Relaxed structures: Cs2LiCrI6

One point defect at a time was put into Cs2LiCrI6: Cs vacancy; I interstitial; O interstitial. The perfect cell has 30 atoms. Its lattice was held, and the atoms relaxed.

Cs2LiCrI6 (P-3m1), spin-polarized, relaxed in r2SCAN:
{"group": "P-3m1", "cell": {"a": 8.173, "c": 6.99}, "sites": [["Cr", "1b", 0, 0, 0.5], ["Cs", "2d", "1/3", "2/3", 0.7337], ["I", "6i", 0.1594, 0.3189, 0.2701], ["Li", "1a", 0, 0, 0]]}

Cs2LiCrI6 (P-3m1), spin-polarized, relaxed in PBEsol:
{"group": "P-3m1", "cell": {"a": 7.967, "c": 6.843}, "sites": [["Cr", "1b", 0, 0, 0.5], ["Cs", "2d", "1/3", "2/3", 0.2682], ["I", "6i", 0.161, 0.322, 0.7298], ["Li", "1a", 0, 0, 0]]}

A neutral Cs vacancy in Cs2LiCrI6 (P-3m1), 30-atom cell, spin-polarized, relaxed in r2SCAN:
{"group": "R3", "cell": {"a": 14.156, "c": 20.971}, "sites": [["Cr", "9b", 0.0016, 0.6681, 0.8333], ["Cs", "3a", 0, 0, 0.2452], ["Cs", "3a", 0, 0, 0.9113], ["Cs", "9b", 0.0016, 0.3313, 0.4222], ["I", "9b", 0.0018, 0.5089, 0.9091], ["I", "9b", 0.0021, 0.8268, 0.7573], ["I", "9b", 0.1571, 0.6671, 0.0901], ["I", "9b", 0.158, 0.8234, 0.5763], ["I", "9b", 0.1613, 0.8276, 0.9103], ["I", "9b", 0.1616, 0.6688, 0.7567], ["Li", "9b", 0.0032, 0.6688, 0.3335]]}

A neutral Cs vacancy in Cs2LiCrI6 (P-3m1), 30-atom cell, spin-polarized, relaxed in PBEsol:
{"group": "R3", "cell": {"a": 13.799, "c": 20.529}, "sites": [["Cr", "9b", 0.0008, 0.6674, 0.5002], ["Cs", "3a", 0, 0, 0.5768], ["Cs", "3a", 0, 0, 0.9111], ["Cs", "9b", 0.0017, 0.337, 0.7562], ["I", "9b", 0.0019, 0.8277, 0.4236], ["I", "9b", 0.002, 0.5075, 0.5761], ["I", "9b", 0.1592, 0.6672, 0.7569], ["I", "9b", 0.16, 0.8251, 0.243], ["I", "9b", 0.1624, 0.829, 0.5767], ["I", "9b", 0.1625, 0.6683, 0.4233], ["Li", "9b", 0.0018, 0.6682, 0.0001]]}

A neutral I interstitial in Cs2LiCrI6 (P-3m1), 30-atom cell, spin-polarized, relaxed in r2SCAN:
31
Lattice="8.1727 0 6.9904 -4.0864 7.0778 6.9904 -4.0864 -7.0778 6.9904" pbc="T T T"
Cr 0.115 -0.032 3.371
I 2.115 -1.145 4.846
I -1.803 -1.192 5.046
I 0.14 2.225 4.972
Li 0.183 -0.271 6.805
Li -4.033 7.037 6.975
Cs -0.109 4.644 8.23
I 2.137 0.834 8.508
I -1.875 0.993 8.589
I -2.116 -5.953 8.695
Cs -4.062 -2.415 8.737
I 0.05 -2.432 8.811
I 6.258 1.113 8.846
I -4.007 4.761 8.785
Cs 4.306 -2.271 9.086
Cr 0.133 -0.077 10.181
I 0.536 2.439 11.213
Cs -4.344 2.266 11.704
I -1.869 -1.003 11.903
I -6.122 -1.242 12.001
I 1.979 -1.078 12.017
I 4.043 -4.929 12.094
Cs 4.316 2.267 12.122
Cs -0.019 -4.64 12.3
I 2.256 5.718 12.348
I -1.36 2.477 13.775
Li -0.082 -0.121 13.94
I 1.735 0.989 15.797
I -0.133 -2.393 15.877
I -2.366 0.707 16.402
Cr -0.088 -0.196 17.578

A neutral I interstitial in Cs2LiCrI6 (P-3m1), 30-atom cell, spin-polarized, relaxed in PBEsol:
31
Lattice="7.9667 0 6.8429 -3.9834 6.8994 6.8429 -3.9834 -6.8994 6.8429" pbc="T T T"
Cr 0.105 -0.038 3.302
I 2.067 -1.157 4.758
I -1.794 -1.169 4.932
I 0.13 2.178 4.881
Li 0.162 -0.229 6.661
Cs -0.109 4.519 8.066
I 2.105 0.867 8.339
I -1.852 0.977 8.406
I -2.032 -5.785 8.54
Cs -3.954 -2.355 8.566
I 0.077 -2.392 8.588
I 6.091 1.107 8.649
I -3.916 4.624 8.583
Cs 4.189 -2.195 8.873
Cr 0.129 -0.083 9.954
I 0.525 2.382 10.989
Cs -4.241 2.223 11.452
I -1.849 -1.009 11.629
I 3.945 -4.771 11.837
I -5.941 -1.219 11.775
I 1.939 -1.072 11.755
Cs 4.212 2.21 11.861
Cs -0.03 -4.513 12.032
I 2.159 5.583 12.075
I -1.343 2.387 13.503
Li -0.069 -0.161 13.642
Li -7.894 -0.032 13.665
I 1.719 0.97 15.463
I -0.117 -2.355 15.56
I -2.312 0.697 16.059
Cr -0.066 -0.188 17.22

A neutral O interstitial in Cs2LiCrI6 (P-3m1), 30-atom cell, spin-polarized, relaxed in r2SCAN:
{"group": "P-1", "cell": {"a": 10.754, "b": 10.754, "c": 10.754, "alpha": 82.31, "beta": 82.31, "gamma": 82.31}, "sites": [["Cr", "1h", 0.5, 0.5, 0.5], ["Cr", "2i", 0.1681, 0.1675, 0.1666], ["Cs", "2i", 0.0903, 0.4205, 0.7561], ["Cs", "2i", 0.2439, 0.9112, 0.5789], ["Cs", "2i", 0.4192, 0.7587, 0.0896], ["I", "2i", 0.0663, 0.7461, 0.911], ["I", "2i", 0.0846, 0.246, 0.4016], ["I", "2i", 0.0882, 0.9326, 0.2503], ["I", "2i", 0.2493, 0.0901, 0.9306], ["I", "2i", 0.2499, 0.4034, 0.0832], ["I", "2i", 0.2628, 0.5835, 0.4291], ["I", "2i", 0.4029, 0.0839, 0.2448], ["I", "2i", 0.421, 0.5725, 0.7406], ["I", "2i", 0.4253, 0.2631, 0.5807], ["Li", "1a", 0, 0, 0], ["Li", "2i", 0.334, 0.333, 0.3342], ["O", "1e", 0.5, 0.5, 0]]}

A neutral O interstitial in Cs2LiCrI6 (P-3m1), 30-atom cell, spin-polarized, relaxed in PBEsol:
{"group": "P-1", "cell": {"a": 10.502, "b": 10.502, "c": 10.502, "alpha": 82.14, "beta": 82.14, "gamma": 82.14}, "sites": [["Cr", "1h", 0.5, 0.5, 0.5], ["Cr", "2i", 0.1703, 0.1686, 0.1664], ["Cs", "2i", 0.0911, 0.4197, 0.7571], ["Cs", "2i", 0.2433, 0.9109, 0.5802], ["Cs", "2i", 0.4173, 0.7586, 0.0894], ["I", "2i", 0.0643, 0.7409, 0.9123], ["I", "2i", 0.0842, 0.2483, 0.402], ["I", "2i", 0.0882, 0.9324, 0.252], ["I", "2i", 0.2518, 0.0901, 0.9291], ["I", "2i", 0.2587, 0.4046, 0.0806], ["I", "2i", 0.26, 0.5853, 0.4345], ["I", "2i", 0.4053, 0.0816, 0.2462], ["I", "2i", 0.4236, 0.5681, 0.7465], ["I", "2i", 0.4273, 0.261, 0.5809], ["Li", "1a", 0, 0, 0], ["Li", "2i", 0.3345, 0.3331, 0.3354], ["O", "1e", 0.5, 0.5, 0]]}
